Relaxed structures from a DFT study of Rh(acac) adsorbed on Si-terminated MnP-type RhSi(011) (axes b < a < c)

They can include metastable forms and reference structures, such as a clean host or a free molecule. Learned potentials proposed many of the starting structures, and made any amorphous part.

A slab (C5H7O2Rh49Si48), relaxed in rev-vdW-DF2 with the first 48 atoms held:
111
Lattice="13.2151 0 0 -5.5688 11.9845 0 0 0 25" pbc="T T F"
Si 12.645 1.027 6
Si 5.431 1.414 6
Si 7.949 4.023 6
Si 0.735 4.41 6
Si 3.253 7.019 6
Si 9.255 7.406 6
Si -1.443 10.016 6
Si 4.559 10.403 6
Rh 10.353 0.718 6.726
Rh 1.421 2.201 6.726
Rh 5.657 3.714 6.726
Rh 9.94 5.197 6.726
Rh 0.961 6.71 6.726
Rh 5.244 8.194 6.726
Rh -3.735 9.707 6.726
Rh 0.548 11.19 6.726
Rh 3.475 0.243 6.992
Rh 7.711 1.756 6.992
Rh -1.221 3.239 6.992
Rh 3.015 4.752 6.992
Rh 7.298 6.235 6.992
Rh -1.681 7.748 6.992
Rh 2.602 9.231 6.992
Rh 6.838 10.744 6.992
Si 3.701 2.543 7.718
Si 9.702 2.93 7.718
Si -0.995 5.539 7.718
Si 5.006 5.926 7.718
Si 7.524 8.535 7.718
Si 0.31 8.922 7.718
Si 2.828 11.531 7.718
Si -4.386 11.918 7.718
Si 0.161 2.173 8.795
Si 6.162 2.559 8.795
Si 8.68 5.169 8.795
Si 1.466 5.556 8.795
Si 3.984 8.165 8.795
Si -3.23 8.552 8.795
Si -0.712 11.161 8.795
Si 5.289 11.548 8.795
Rh 6.848 0.35 9.521
Rh 11.084 1.863 9.521
Rh 2.152 3.346 9.521
Rh 6.388 4.859 9.521
Rh -2.544 6.343 9.521
Rh 1.692 7.856 9.521
Rh 5.975 9.339 9.521
Rh -3.004 10.852 9.521
Rh 4.224 1.395 9.731
Rh 8.438 2.922 9.738
Rh -0.463 4.413 9.749
Rh 3.734 5.907 9.732
Rh 8.051 7.391 9.714
Rh -0.951 8.914 9.731
Rh 3.351 10.386 9.739
Rh 7.569 11.906 9.741
Si 9.12 0.713 10.488
Si 1.935 1.077 10.485
Si 4.436 3.703 10.5
Si 10.444 4.084 10.473
Si -0.285 6.723 10.505
Si 5.754 7.075 10.451
Si 8.248 9.694 10.49
Si 1.053 10.076 10.49
Si 0.928 3.418 11.635
Si 2.302 6.772 11.576
Si 5.622 0.479 11.67
Si 11.711 0.787 11.667
Si 6.972 3.809 11.707
Si 9.443 6.464 11.658
Si 4.756 9.465 11.658
Si -2.39 9.78 11.657
Rh -1.387 3.163 12.249
Rh 7.138 6.168 12.188
Rh 2.455 9.15 12.229
Rh 3.319 0.172 12.266
Rh 7.711 1.584 12.275
Rh 3.009 4.549 12.29
Rh -1.662 7.573 12.298
Rh 6.835 10.559 12.284
Rh 0.721 1.167 12.508
Rh 5.018 2.651 12.504
Rh 9.231 4.171 12.496
Rh 0.344 5.56 12.461
Rh 4.538 7.146 12.472
Rh 8.839 8.63 12.509
Rh -0.169 10.16 12.498
Rh 4.147 11.636 12.514
Si 9.94 1.959 13.039
Si -1.976 5.339 13.045
Si 2.722 2.34 13.083
Si 6.534 8.298 13.051
Si -4.146 10.933 13.056
Si 1.838 11.319 13.051
Si 5.252 4.97 13.277
Si 0.415 8.037 13.321
Rh 2.15 6.797 13.951
O 5.508 4.944 14.976
H 4.388 9.55 15.041
H 8.163 5.225 15.124
O 3.521 6.849 15.472
C 6.218 5.77 15.746
C 4.482 7.58 15.857
C 4.268 9.055 16.024
C 7.584 5.274 16.069
C 5.766 7.006 16.152
H 3.238 9.246 16.355
H 7.528 4.245 16.454
H 6.464 7.62 16.721
H 4.991 9.502 16.718
H 8.11 5.918 16.783

A slab (C5H7O2Rh49Si48), relaxed in rev-vdW-DF2 with the first 48 atoms held:
111
Lattice="13.2151 0 0 -5.5688 11.9845 0 0 0 25" pbc="T T F"
Si 12.645 1.027 6
Si 5.431 1.414 6
Si 7.949 4.023 6
Si 0.735 4.41 6
Si 3.253 7.019 6
Si 9.255 7.406 6
Si -1.443 10.016 6
Si 4.559 10.403 6
Rh 10.353 0.718 6.726
Rh 1.421 2.201 6.726
Rh 5.657 3.714 6.726
Rh 9.94 5.197 6.726
Rh 0.961 6.71 6.726
Rh 5.244 8.194 6.726
Rh -3.735 9.707 6.726
Rh 0.548 11.19 6.726
Rh 3.475 0.243 6.992
Rh 7.711 1.756 6.992
Rh -1.221 3.239 6.992
Rh 3.015 4.752 6.992
Rh 7.298 6.235 6.992
Rh -1.681 7.748 6.992
Rh 2.602 9.231 6.992
Rh 6.838 10.744 6.992
Si 3.701 2.543 7.718
Si 9.702 2.93 7.718
Si -0.995 5.539 7.718
Si 5.006 5.926 7.718
Si 7.524 8.535 7.718
Si 0.31 8.922 7.718
Si 2.828 11.531 7.718
Si -4.386 11.918 7.718
Si 0.161 2.173 8.795
Si 6.162 2.559 8.795
Si 8.68 5.169 8.795
Si 1.466 5.556 8.795
Si 3.984 8.165 8.795
Si -3.23 8.552 8.795
Si -0.712 11.161 8.795
Si 5.289 11.548 8.795
Rh 6.848 0.35 9.521
Rh 11.084 1.863 9.521
Rh 2.152 3.346 9.521
Rh 6.388 4.859 9.521
Rh -2.544 6.343 9.521
Rh 1.692 7.856 9.521
Rh 5.975 9.339 9.521
Rh -3.004 10.852 9.521
Rh 4.227 1.394 9.724
Rh 8.448 2.927 9.743
Rh -0.467 4.391 9.733
Rh 3.745 5.919 9.732
Rh 8.049 7.386 9.733
Rh -0.956 8.924 9.718
Rh 3.347 10.379 9.745
Rh 7.564 11.911 9.728
Si -0.257 6.717 10.425
Si 9.12 0.709 10.483
Si 1.94 1.072 10.467
Si 4.431 3.702 10.477
Si 10.455 4.077 10.503
Si 5.752 7.076 10.486
Si 8.252 9.705 10.472
Si 1.062 10.057 10.492
Si 5.612 0.459 11.665
Si 11.694 0.777 11.665
Si 0.911 3.425 11.654
Si 7.016 3.79 11.673
Si 9.451 6.42 11.665
Si 2.287 6.787 11.679
Si 4.73 9.442 11.676
Si -2.417 9.806 11.664
Rh -1.695 7.575 12.145
Rh 3.317 0.168 12.231
Rh 3.003 4.564 12.239
Rh 6.841 10.548 12.239
Rh 7.71 1.577 12.272
Rh -1.398 3.145 12.262
Rh 7.137 6.159 12.264
Rh 2.423 9.128 12.301
Rh 0.286 5.603 12.404
Rh 0.705 1.135 12.453
Rh 5.013 2.64 12.497
Rh 9.249 4.177 12.536
Rh 4.532 7.155 12.502
Rh 8.839 8.616 12.453
Rh -0.169 10.129 12.488
Rh 4.131 11.618 12.5
Si 2.704 2.311 13.048
Si 5.233 4.941 13.037
Si 1.82 11.317 13.048
Si 9.937 1.939 13.055
Si 6.541 8.34 13.056
Si -1.954 5.319 13.194
Si 0.524 7.894 13.184
Si -4.16 10.932 13.223
Rh -0.935 6.789 14.639
H -2.669 8.947 14.782
O -4.12 11.045 14.953
C -3.054 9.131 15.793
C -3.824 10.264 15.974
O -1.859 7.22 16.407
C -2.658 8.158 16.745
H -4.652 11.841 17.125
C -4.395 10.784 17.259
H 7.892 10.243 17.505
H -3.706 10.678 18.103
C -3.117 8.108 18.178
H 9.017 8.27 18.269
H -2.853 7.13 18.594
H -2.61 8.883 18.772

A slab (C5H7O2Rh49Si48), relaxed in rev-vdW-DF2 with the first 48 atoms held:
111
Lattice="13.2151 0 0 -5.5688 11.9845 0 0 0 25" pbc="T T F"
Si 12.645 1.027 6
Si 5.431 1.414 6
Si 7.949 4.023 6
Si 0.735 4.41 6
Si 3.253 7.019 6
Si 9.255 7.406 6
Si -1.443 10.016 6
Si 4.559 10.403 6
Rh 10.353 0.718 6.726
Rh 1.421 2.201 6.726
Rh 5.657 3.714 6.726
Rh 9.94 5.197 6.726
Rh 0.961 6.71 6.726
Rh 5.244 8.194 6.726
Rh -3.735 9.707 6.726
Rh 0.548 11.19 6.726
Rh 3.475 0.243 6.992
Rh 7.711 1.756 6.992
Rh -1.221 3.239 6.992
Rh 3.015 4.752 6.992
Rh 7.298 6.235 6.992
Rh -1.681 7.748 6.992
Rh 2.602 9.231 6.992
Rh 6.838 10.744 6.992
Si 3.701 2.543 7.718
Si 9.702 2.93 7.718
Si -0.995 5.539 7.718
Si 5.006 5.926 7.718
Si 7.524 8.535 7.718
Si 0.31 8.922 7.718
Si 2.828 11.531 7.718
Si -4.386 11.918 7.718
Si 0.161 2.173 8.795
Si 6.162 2.559 8.795
Si 8.68 5.169 8.795
Si 1.466 5.556 8.795
Si 3.984 8.165 8.795
Si -3.23 8.552 8.795
Si -0.712 11.161 8.795
Si 5.289 11.548 8.795
Rh 6.848 0.35 9.521
Rh 11.084 1.863 9.521
Rh 2.152 3.346 9.521
Rh 6.388 4.859 9.521
Rh -2.544 6.343 9.521
Rh 1.692 7.856 9.521
Rh 5.975 9.339 9.521
Rh -3.004 10.852 9.521
Rh 4.223 1.396 9.732
Rh 8.44 2.918 9.737
Rh 3.736 5.906 9.732
Rh 8.049 7.386 9.729
Rh -0.95 8.914 9.728
Rh 3.354 10.386 9.74
Rh 7.568 11.91 9.723
Rh -0.463 4.412 9.751
Si 9.124 0.707 10.49
Si 1.931 1.077 10.478
Si 4.431 3.699 10.498
Si 10.447 4.081 10.477
Si -0.28 6.719 10.503
Si 5.758 7.084 10.473
Si 8.24 9.697 10.474
Si 1.056 10.075 10.484
Si 0.923 3.424 11.643
Si 2.3 6.765 11.579
Si 5.621 0.48 11.671
Si 11.709 0.789 11.66
Si 7.006 3.799 11.674
Si 9.424 6.449 11.666
Si 4.789 9.441 11.684
Si -2.4 9.775 11.654
Rh 2.456 9.14 12.219
Rh 6.844 10.574 12.236
Rh 3.319 0.165 12.258
Rh 7.714 1.577 12.273
Rh -1.385 3.16 12.259
Rh 2.996 4.553 12.307
Rh 7.118 6.174 12.254
Rh -1.684 7.566 12.27
Rh 0.721 1.163 12.501
Rh 5.022 2.653 12.524
Rh 9.236 4.163 12.499
Rh 0.343 5.572 12.476
Rh 4.547 7.171 12.466
Rh 8.817 8.614 12.475
Rh -0.177 10.153 12.486
Rh 4.15 11.623 12.513
Si 9.943 1.944 13.045
Si -1.978 5.338 13.045
Si -4.159 10.918 13.032
Si 1.84 11.309 13.034
Si 2.714 2.325 13.069
Si 5.246 4.972 13.08
Si 0.379 8.023 13.299
Si 6.537 8.348 13.268
Rh 2.159 6.889 13.952
O 6.243 8.407 14.96
O 3.544 7.734 15.246
H 7.295 10.907 15.39
H 1.695 9.872 15.684
C 5.934 9.349 15.84
C 3.489 8.765 15.982
C 7.047 10.254 16.248
C 4.662 9.497 16.348
C 2.16 9.26 16.477
H 7.95 9.666 16.473
H 1.487 8.412 16.665
H 4.524 10.3 17.072
H 6.779 10.881 17.106
H 2.258 9.881 17.376

A slab (C5H7O2Rh49Si48), relaxed in rev-vdW-DF2 with the first 48 atoms held:
111
Lattice="13.2151 0 0 -5.5688 11.9845 0 0 0 25" pbc="T T F"
Si 12.645 1.027 6
Si 5.431 1.414 6
Si 7.949 4.023 6
Si 0.735 4.41 6
Si 3.253 7.019 6
Si 9.255 7.406 6
Si -1.443 10.016 6
Si 4.559 10.403 6
Rh 10.353 0.718 6.726
Rh 1.421 2.201 6.726
Rh 5.657 3.714 6.726
Rh 9.94 5.197 6.726
Rh 0.961 6.71 6.726
Rh 5.244 8.194 6.726
Rh -3.735 9.707 6.726
Rh 0.548 11.19 6.726
Rh 3.475 0.243 6.992
Rh 7.711 1.756 6.992
Rh -1.221 3.239 6.992
Rh 3.015 4.752 6.992
Rh 7.298 6.235 6.992
Rh -1.681 7.748 6.992
Rh 2.602 9.231 6.992
Rh 6.838 10.744 6.992
Si 3.701 2.543 7.718
Si 9.702 2.93 7.718
Si -0.995 5.539 7.718
Si 5.006 5.926 7.718
Si 7.524 8.535 7.718
Si 0.31 8.922 7.718
Si 2.828 11.531 7.718
Si -4.386 11.918 7.718
Si 0.161 2.173 8.795
Si 6.162 2.559 8.795
Si 8.68 5.169 8.795
Si 1.466 5.556 8.795
Si 3.984 8.165 8.795
Si -3.23 8.552 8.795
Si -0.712 11.161 8.795
Si 5.289 11.548 8.795
Rh 6.848 0.35 9.521
Rh 11.084 1.863 9.521
Rh 2.152 3.346 9.521
Rh 6.388 4.859 9.521
Rh -2.544 6.343 9.521
Rh 1.692 7.856 9.521
Rh 5.975 9.339 9.521
Rh -3.004 10.852 9.521
Rh 4.219 1.39 9.743
Rh 8.44 2.923 9.73
Rh -0.47 4.388 9.729
Rh 3.752 5.925 9.744
Rh 8.059 7.383 9.735
Rh -0.953 8.915 9.719
Rh 3.351 10.381 9.737
Rh 7.564 11.922 9.713
Si 8.259 9.72 10.408
Si 9.121 0.708 10.479
Si 1.935 1.068 10.49
Si 4.427 3.705 10.482
Si 10.457 4.077 10.479
Si -0.27 6.7 10.47
Si 5.764 7.073 10.516
Si 1.053 10.069 10.481
Si 11.695 0.79 11.643
Si 5.591 0.452 11.674
Si 0.91 3.445 11.668
Si 6.995 3.79 11.666
Si 9.462 6.385 11.677
Si 2.316 6.783 11.681
Si 4.75 9.425 11.681
Si -2.418 9.774 11.669
Rh 6.83 10.549 12.141
Rh -1.396 3.16 12.244
Rh -1.681 7.561 12.21
Rh 3.287 0.134 12.298
Rh 7.701 1.569 12.254
Rh 3.009 4.568 12.262
Rh 7.123 6.147 12.292
Rh 8.805 8.552 12.337
Rh 2.435 9.146 12.263
Rh 0.702 1.14 12.485
Rh 5.002 2.631 12.5
Rh 9.225 4.14 12.469
Rh 0.3 5.614 12.47
Rh 4.55 7.176 12.54
Rh -0.17 10.144 12.495
Rh 4.14 11.62 12.493
Si 2.696 2.321 13.048
Si 0.519 7.918 13.044
Si 1.829 11.323 13.034
Si 9.94 1.944 13.053
Si 5.238 4.939 13.057
Si -1.988 5.329 13.236
Si 6.565 8.352 13.196
Si -4.203 10.878 13.155
Rh 7.791 9.641 14.668
H 9.574 7.354 14.772
O -2.066 5.334 14.961
C -3.224 7.216 15.775
C -2.383 6.136 15.964
O 8.742 9.106 16.398
C -3.634 8.198 16.718
H -1.411 4.652 17.129
C -1.736 5.693 17.244
H -0.84 6.303 17.445
H -2.403 5.774 18.108
C -3.135 8.291 18.137
H -2.042 8.202 18.195
H -3.447 9.255 18.552
H 9.645 7.491 18.754

A slab (C5H7O2Rh49Si48), relaxed in rev-vdW-DF2 with the first 48 atoms held:
111
Lattice="13.2151 0 0 -5.5688 11.9845 0 0 0 25" pbc="T T F"
Si 12.645 1.027 6
Si 5.431 1.414 6
Si 7.949 4.023 6
Si 0.735 4.41 6
Si 3.253 7.019 6
Si 9.255 7.406 6
Si -1.443 10.016 6
Si 4.559 10.403 6
Rh 10.353 0.718 6.726
Rh 1.421 2.201 6.726
Rh 5.657 3.714 6.726
Rh 9.94 5.197 6.726
Rh 0.961 6.71 6.726
Rh 5.244 8.194 6.726
Rh -3.735 9.707 6.726
Rh 0.548 11.19 6.726
Rh 3.475 0.243 6.992
Rh 7.711 1.756 6.992
Rh -1.221 3.239 6.992
Rh 3.015 4.752 6.992
Rh 7.298 6.235 6.992
Rh -1.681 7.748 6.992
Rh 2.602 9.231 6.992
Rh 6.838 10.744 6.992
Si 3.701 2.543 7.718
Si 9.702 2.93 7.718
Si -0.995 5.539 7.718
Si 5.006 5.926 7.718
Si 7.524 8.535 7.718
Si 0.31 8.922 7.718
Si 2.828 11.531 7.718
Si -4.386 11.918 7.718
Si 0.161 2.173 8.795
Si 6.162 2.559 8.795
Si 8.68 5.169 8.795
Si 1.466 5.556 8.795
Si 3.984 8.165 8.795
Si -3.23 8.552 8.795
Si -0.712 11.161 8.795
Si 5.289 11.548 8.795
Rh 6.848 0.35 9.521
Rh 11.084 1.863 9.521
Rh 2.152 3.346 9.521
Rh 6.388 4.859 9.521
Rh -2.544 6.343 9.521
Rh 1.692 7.856 9.521
Rh 5.975 9.339 9.521
Rh -3.004 10.852 9.521
Rh 4.223 1.391 9.731
Rh -0.471 4.393 9.729
Rh 3.744 5.919 9.718
Rh 8.044 7.379 9.723
Rh -0.95 8.914 9.737
Rh 3.353 10.384 9.737
Rh 7.57 11.905 9.736
Rh 8.457 2.947 9.763
Si 9.127 0.713 10.474
Si 1.93 1.078 10.487
Si 4.431 3.71 10.46
Si 10.469 4.088 10.507
Si -0.271 6.705 10.485
Si 5.749 7.071 10.485
Si 8.256 9.686 10.494
Si 1.062 10.066 10.485
Si 0.919 3.435 11.647
Si 9.422 6.461 11.601
Si 5.612 0.45 11.658
Si 11.705 0.787 11.669
Si 6.941 3.795 11.68
Si 2.326 6.798 11.659
Si 4.75 9.443 11.681
Si -2.381 9.794 11.657
Rh 3.012 4.565 12.199
Rh -1.687 7.587 12.245
Rh 3.311 0.169 12.27
Rh 7.701 1.571 12.25
Rh -1.385 3.167 12.269
Rh 7.124 6.142 12.253
Rh 2.443 9.156 12.273
Rh 6.84 10.555 12.266
Rh 5.002 2.623 12.448
Rh 0.713 1.165 12.506
Rh 9.159 4.157 12.476
Rh 0.346 5.614 12.471
Rh 4.537 7.142 12.495
Rh -0.153 10.16 12.501
Rh 4.145 11.633 12.491
Rh 8.852 8.661 12.573
Si 9.926 1.966 13.045
Si 0.527 7.928 13.04
Si 2.712 2.36 13.06
Si 6.541 8.311 13.086
Si -4.144 10.944 13.076
Si 1.841 11.335 13.05
Si 5.161 4.923 13.247
Si -1.807 5.24 13.273
Rh 9.674 6.378 13.999
H 7.488 5.037 14.738
O 5.021 4.749 14.966
C 7.153 5.226 15.766
C 5.807 5.079 15.986
O 9.301 6.034 16.032
C 8.196 5.737 16.585
C 5.031 5.268 17.247
H 4.446 6.2 17.173
H 4.307 4.446 17.341
H 5.655 5.309 18.142
C 8.111 5.984 18.067
H 7.399 6.795 18.282
H 9.1 6.278 18.433
H 7.772 5.087 18.604

A slab (C5H7O2Rh49Si48), relaxed in rev-vdW-DF2 with the first 48 atoms held:
111
Lattice="13.2151 0 0 -5.5688 11.9845 0 0 0 25" pbc="T T F"
Si 12.645 1.027 6
Si 5.431 1.414 6
Si 7.949 4.023 6
Si 0.735 4.41 6
Si 3.253 7.019 6
Si 9.255 7.406 6
Si -1.443 10.016 6
Si 4.559 10.403 6
Rh 10.353 0.718 6.726
Rh 1.421 2.201 6.726
Rh 5.657 3.714 6.726
Rh 9.94 5.197 6.726
Rh 0.961 6.71 6.726
Rh 5.244 8.194 6.726
Rh -3.735 9.707 6.726
Rh 0.548 11.19 6.726
Rh 3.475 0.243 6.992
Rh 7.711 1.756 6.992
Rh -1.221 3.239 6.992
Rh 3.015 4.752 6.992
Rh 7.298 6.235 6.992
Rh -1.681 7.748 6.992
Rh 2.602 9.231 6.992
Rh 6.838 10.744 6.992
Si 3.701 2.543 7.718
Si 9.702 2.93 7.718
Si -0.995 5.539 7.718
Si 5.006 5.926 7.718
Si 7.524 8.535 7.718
Si 0.31 8.922 7.718
Si 2.828 11.531 7.718
Si -4.386 11.918 7.718
Si 0.161 2.173 8.795
Si 6.162 2.559 8.795
Si 8.68 5.169 8.795
Si 1.466 5.556 8.795
Si 3.984 8.165 8.795
Si -3.23 8.552 8.795
Si -0.712 11.161 8.795
Si 5.289 11.548 8.795
Rh 6.848 0.35 9.521
Rh 11.084 1.863 9.521
Rh 2.152 3.346 9.521
Rh 6.388 4.859 9.521
Rh -2.544 6.343 9.521
Rh 1.692 7.856 9.521
Rh 5.975 9.339 9.521
Rh -3.004 10.852 9.521
Rh 4.23 1.394 9.732
Rh 8.428 2.909 9.73
Rh -0.466 4.384 9.683
Rh 3.743 5.912 9.746
Rh 8.054 7.385 9.731
Rh -0.951 8.913 9.726
Rh 3.351 10.387 9.74
Rh 7.575 11.916 9.739
Si 10.426 4.1 10.435
Si 9.107 0.712 10.514
Si 1.966 1.074 10.481
Si 4.425 3.698 10.515
Si -0.276 6.696 10.472
Si 5.762 7.07 10.476
Si 8.264 9.689 10.467
Si 1.051 10.076 10.491
Si 11.633 0.759 11.631
Si 0.934 3.453 11.57
Si 5.628 0.489 11.686
Si 6.999 3.763 11.688
Si 9.497 6.405 11.746
Si 2.319 6.803 11.658
Si 4.735 9.455 11.669
Si -2.357 9.784 11.672
Rh -1.379 3.108 12.068
Rh 7.149 6.138 12.249
Rh -1.67 7.549 12.242
Rh 6.837 10.54 12.237
Rh 3.305 0.198 12.296
Rh 7.747 1.577 12.315
Rh 2.991 4.587 12.284
Rh 2.438 9.159 12.27
Rh 0.644 1.116 12.406
Rh 9.255 4.133 12.448
Rh 4.98 2.64 12.54
Rh 0.328 5.636 12.494
Rh 4.551 7.161 12.496
Rh 8.86 8.619 12.48
Rh -0.146 10.172 12.517
Rh 4.159 11.635 12.52
Si 6.556 8.322 13.026
Si -4.147 10.937 13.03
Si 5.224 4.944 13.053
Si 0.529 7.928 13.059
Si 1.85 11.344 13.081
Si 10.023 1.991 13.274
Si 2.669 2.336 13.302
Si -1.904 5.202 13.287
Rh 0.622 3.324 13.98
O 10.578 2.154 14.91
H 6.484 11.912 14.903
O -1.738 5.003 14.963
C 11.775 1.968 15.462
C -0.58 4.417 15.479
H 0.487 6.26 15.737
C 12.093 0.553 15.814
C -0.575 3.013 15.832
H -0.133 0.448 16.275
C 0.205 5.377 16.328
H 11.317 0.164 16.494
H 0.212 2.714 16.53
H 1.117 4.913 16.728
H -0.423 5.723 17.169
